Relaxed structures: Im-3m Na(110) on Pmc21 AlInN2(010) [wurtzite (10-10)]

9 cells of Na(110) on 6 of AlInN2(010), with [1-12] along [100]; the film is strained by −1.2% and −3.7% in the plane and +2.1% along its normal. The learned potential PET-MAD placed the film on the substrate, for up to three pairs of terminations. DFT then relaxed up to 6 Å on each side of the interface, with the rest of the substrate held and the rest of the film rigid, and the same atoms of each slab alone.

The interface (Al48In48N96Na36), relaxed in r2SCAN+rVV10:
228
Lattice="9.8641 0 0 0 10.7364 0 0 0 46.08" pbc="T T F"
N 0 3.134 6.888
N 3.288 3.134 6.888
N 6.576 3.134 6.888
N 0 8.502 6.888
N 3.288 8.502 6.888
N 6.576 8.502 6.888
In 3.286 5.17 7.046
In 6.574 5.17 7.046
In 9.862 5.17 7.046
In 3.286 10.538 7.046
In 6.574 10.538 7.046
In 9.862 10.538 7.046
Al 1.645 2.661 7.671
Al 4.933 2.661 7.671
Al 8.22 2.661 7.671
Al 1.645 8.029 7.671
Al 4.933 8.029 7.671
Al 8.22 8.029 7.671
N 1.642 0.783 7.91
N 4.93 0.783 7.91
N 8.218 0.783 7.91
N 1.642 6.151 7.91
N 4.93 6.151 7.91
N 8.218 6.151 7.91
N 1.643 3.475 9.436
N 4.931 3.475 9.436
N 8.219 3.475 9.436
N 1.643 8.843 9.436
N 4.931 8.843 9.436
N 8.219 8.843 9.436
Al 1.644 5.346 9.651
Al 4.932 5.346 9.651
Al 8.22 5.346 9.651
Al 1.644 10.714 9.651
Al 4.932 10.714 9.651
Al 8.22 10.714 9.651
N -0.001 0.509 10.466
N 3.287 0.509 10.466
N 6.575 0.509 10.466
In 3.287 2.694 10.53
In 6.575 2.694 10.53
In 9.863 2.694 10.53
N -0.001 5.878 10.466
N 3.287 5.878 10.466
N 6.575 5.878 10.466
In 3.287 8.062 10.53
In 6.575 8.062 10.53
In 9.863 8.062 10.53
N 0 3.183 12.641
N 3.288 3.183 12.641
N 6.576 3.183 12.641
In 0 5.364 12.561
In 3.288 5.364 12.561
In 6.576 5.364 12.561
N 0 8.551 12.641
N 3.288 8.551 12.641
N 6.576 8.551 12.641
In 0 10.732 12.561
In 3.288 10.732 12.561
In 6.576 10.732 12.561
Al 1.644 2.673 13.504
Al 4.932 2.673 13.504
Al 8.22 2.673 13.504
Al 1.644 8.041 13.504
Al 4.932 8.041 13.504
Al 8.22 8.041 13.504
N 1.644 0.796 13.657
N 4.932 0.796 13.657
N 8.22 0.796 13.657
N 1.644 6.165 13.657
N 4.932 6.165 13.657
N 8.22 6.165 13.657
N 1.644 3.481 15.2
N 4.932 3.481 15.2
N 8.22 3.481 15.2
N 1.644 8.849 15.2
N 4.932 8.849 15.2
N 8.22 8.849 15.2
Al 1.644 5.357 15.353
Al 4.932 5.357 15.353
Al 8.22 5.357 15.353
Al 1.644 10.725 15.353
Al 4.932 10.725 15.353
Al 8.22 10.725 15.353
N 0 0.499 16.216
N 3.288 0.499 16.216
N 6.576 0.499 16.216
N 0 5.867 16.216
N 3.288 5.867 16.216
N 6.576 5.867 16.216
In 0 2.68 16.296
In 3.288 2.68 16.296
In 6.576 2.68 16.296
In 0 8.048 16.296
In 3.288 8.048 16.296
In 6.576 8.048 16.296
In 0 5.364 18.323
In 3.288 5.364 18.323
In 6.576 5.364 18.323
In 0 10.732 18.323
In 3.288 10.732 18.323
In 6.576 10.732 18.323
N 0 3.183 18.403
N 3.288 3.183 18.403
N 6.576 3.183 18.403
N 0 8.551 18.403
N 3.288 8.551 18.403
N 6.576 8.551 18.403
Al 1.644 2.673 19.266
Al 4.932 2.673 19.266
Al 8.22 2.673 19.266
Al 1.644 8.041 19.266
Al 4.932 8.041 19.266
Al 8.22 8.041 19.266
N 1.644 0.796 19.419
N 4.932 0.796 19.419
N 8.22 0.796 19.419
N 1.644 6.165 19.419
N 4.932 6.165 19.419
N 8.22 6.165 19.419
N 1.644 3.481 20.962
N 4.932 3.481 20.962
N 8.22 3.481 20.962
N 1.644 8.849 20.962
N 4.932 8.849 20.962
N 8.22 8.849 20.962
Al 1.644 5.357 21.115
Al 4.932 5.357 21.115
Al 8.22 5.357 21.115
Al 1.644 10.725 21.115
Al 4.932 10.725 21.115
Al 8.22 10.725 21.115
N 0 0.499 21.978
N 3.288 0.499 21.978
N 6.576 0.499 21.978
N 0 5.867 21.978
N 3.288 5.867 21.978
N 6.576 5.867 21.978
In 0 2.68 22.058
In 3.288 2.68 22.058
In 6.576 2.68 22.058
In 0 8.048 22.058
In 3.288 8.048 22.058
In 6.576 8.048 22.058
In 6.577 0 24.087
In 0.006 5.367 24.084
In 3.285 5.367 24.086
In 6.577 5.362 24.08
In 3.293 10.731 24.085
In 9.861 10.731 24.085
N 3.293 3.187 24.16
N 6.579 3.184 24.164
N 9.861 3.188 24.16
N 0.002 8.554 24.165
N 3.29 8.554 24.164
N 6.577 8.559 24.155
Al 1.644 2.671 25.002
Al 4.938 2.665 25.021
Al 8.22 2.669 25.027
Al 1.647 8.038 25.024
Al 4.941 8.04 25.02
Al 8.214 8.041 25.018
N 1.645 0.799 25.161
N 4.932 0.791 25.177
N 8.222 0.794 25.176
N 1.645 6.163 25.18
N 4.934 6.167 25.158
N 8.222 6.167 25.155
N 1.639 3.481 26.705
N 4.934 3.488 26.72
N 8.229 3.49 26.733
N 4.954 8.843 26.725
N 8.198 8.844 26.722
N 1.651 8.857 26.729
Al 1.647 0.012 26.868
Al 1.644 5.364 26.897
Al 4.935 5.38 26.863
Al 8.223 5.387 26.861
Al 4.948 10.729 26.893
Al 8.205 10.73 26.888
N 0.002 0.458 27.793
N 3.288 0.476 27.796
N 6.577 0.506 27.799
In 0.011 2.624 27.803
In 3.281 2.646 27.784
N -0.001 5.849 27.796
N 3.293 5.839 27.793
N 6.58 5.819 27.78
In 3.309 8.022 27.825
In 9.849 8.027 27.811
In 6.578 2.687 27.861
In 6.577 8.004 27.886
Na 8.279 5.016 29.573
Na 4.916 5.233 29.62
Na 1.631 10.363 29.62
Na 8.231 0.481 29.675
Na 4.907 0.651 29.656
Na 1.661 6.077 29.695
Na 1.647 2.835 30.709
Na 8.346 8 30.744
Na 4.814 8.376 30.751
Na 6.564 2.892 31.975
Na 3.229 0.445 33.178
Na 0.024 5.314 33.173
Na 9.631 1.735 33.319
Na 3.484 4.052 33.292
Na 6.528 6.349 33.305
Na 3.106 7.506 33.339
Na 0.103 9.031 33.326
Na 6.579 10.137 33.275
Na 8.172 0.527 36.201
Na 4.884 1.72 36.201
Na 1.596 2.913 36.201
Na 8.172 4.106 36.201
Na 4.884 5.299 36.201
Na 1.596 6.492 36.201
Na 8.172 7.685 36.201
Na 4.884 8.878 36.201
Na 1.596 10.071 36.201
Na 3.237 0.528 39.155
Na 9.813 1.721 39.155
Na 6.525 2.914 39.155
Na 3.237 4.107 39.155
Na 9.813 5.3 39.155
Na 6.525 6.493 39.155
Na 3.237 7.686 39.155
Na 9.813 8.879 39.155
Na 6.525 10.071 39.155

The strained slab of Im-3m Na(110) alone (Na36), relaxed in r2SCAN+rVV10:
36
Lattice="9.8641 0 0 0 10.7364 0 0 0 22.4" pbc="T T F"
Na 8.162 0.533 6.758
Na 4.874 1.726 6.758
Na 1.586 2.918 6.758
Na 8.162 4.111 6.758
Na 4.874 5.304 6.758
Na 1.586 6.497 6.758
Na 8.162 7.69 6.758
Na 4.874 8.883 6.758
Na 1.586 10.076 6.758
Na 3.232 0.533 9.71
Na 9.808 1.726 9.71
Na 6.52 2.919 9.71
Na 3.232 4.112 9.71
Na 9.808 5.304 9.71
Na 6.52 6.497 9.71
Na 3.232 7.69 9.71
Na 9.808 8.883 9.71
Na 6.52 10.076 9.71
Na 8.167 0.535 12.688
Na 4.879 1.728 12.688
Na 1.591 2.92 12.688
Na 8.167 4.113 12.688
Na 4.879 5.306 12.688
Na 1.591 6.499 12.688
Na 8.167 7.692 12.688
Na 4.879 8.885 12.688
Na 1.591 10.078 12.688
Na 3.232 0.535 15.642
Na 9.808 1.728 15.642
Na 6.52 2.921 15.642
Na 3.232 4.114 15.642
Na 9.808 5.307 15.642
Na 6.52 6.5 15.642
Na 3.232 7.693 15.642
Na 9.808 8.886 15.642
Na 6.52 10.079 15.642
